Relaxed crystal structures

PbAl2Ge2O8 (P-3), relaxed in r2SCAN+rVV10:
{"group": "P-3", "cell": {"a": 5.332, "c": 7.724}, "sites": [["Pb", "1a", 0, 0, 0], ["Al", "2d", "1/3", "2/3", 0.2804], ["Ge", "2d", "1/3", "2/3", 0.7205], ["O", "2d", "1/3", "2/3", 0.5006], ["O", "6g", 0.0006, 0.396, 0.8045]]}

PbAl2Ge2O8 (P21/c), relaxed in r2SCAN+rVV10:
{"group": "P2_1/a", "cell": {"a": 8.775, "b": 9.565, "c": 8.711, "beta": 90.14}, "sites": [["Pb", "4e", 0.3775, 0.0984, 0.2481], ["Ge", "4e", 0.0473, 0.2022, 0.9314], ["Al", "4e", 0.0469, 0.2013, 0.5729], ["Al", "4e", 0.2523, 0.4261, 0.0703], ["Ge", "4e", 0.2511, 0.4249, 0.432], ["O", "4e", 0.1985, 0.0936, -0.0133], ["O", "4e", 0.1988, 0.0931, 0.5162], ["O", "4e", 0.11, 0.3762, 0.9394], ["O", "4e", 0.1115, 0.3755, 0.5638], ["O", "4e", 0.4097, 0.3139, 0.0759], ["O", "4e", 0.4078, 0.3132, 0.4278], ["O", "4e", 0.5238, 0.6583, 0.2473], ["O", "4e", 0.162, 0.4116, 0.2509]]}

SrZrGe2O7 (C2), relaxed in r2SCAN+rVV10:
{"group": "C2", "cell": {"a": 7.199, "b": 8.824, "c": 4.845, "beta": 99.82}, "sites": [["Sr", "2a", 0, 0, 0], ["Zr", "2a", 0, 0.5919, 0], ["Ge", "4c", 0.2178, 0.27, 0.4301], ["O", "2b", 0, 0.1929, 0.5], ["O", "4c", 0.1228, 0.7773, 0.2611], ["O", "4c", 0.1795, 0.4369, 0.2346], ["O", "4c", 0.2162, 0.6254, 0.7795]]}

SrZrGe2O7 (P21/c), relaxed in r2SCAN+rVV10:
{"group": "P2_1/c", "cell": {"a": 7.969, "b": 7.985, "c": 10.413, "beta": 111.08}, "sites": [["Sr", "4e", 0.2921, 0.4758, 0.3049], ["Zr", "4e", 0.2573, 0.0115, 0.2436], ["Ge", "4e", 0.0726, 0.245, 0.4602], ["Ge", "4e", 0.6786, 0.2031, 0.4599], ["O", "4e", 0.8719, 0.1291, 0.4273], ["O", "4e", 1.0074, 0.4308, 0.3653], ["O", "4e", 0.2172, 0.1473, 0.3939], ["O", "4e", 0.1863, 0.2644, 0.6354], ["O", "4e", 0.6381, 0.4142, 0.4078], ["O", "4e", 0.525, 0.0783, 0.3375], ["O", "4e", 0.7043, 0.2065, 0.6325]]}
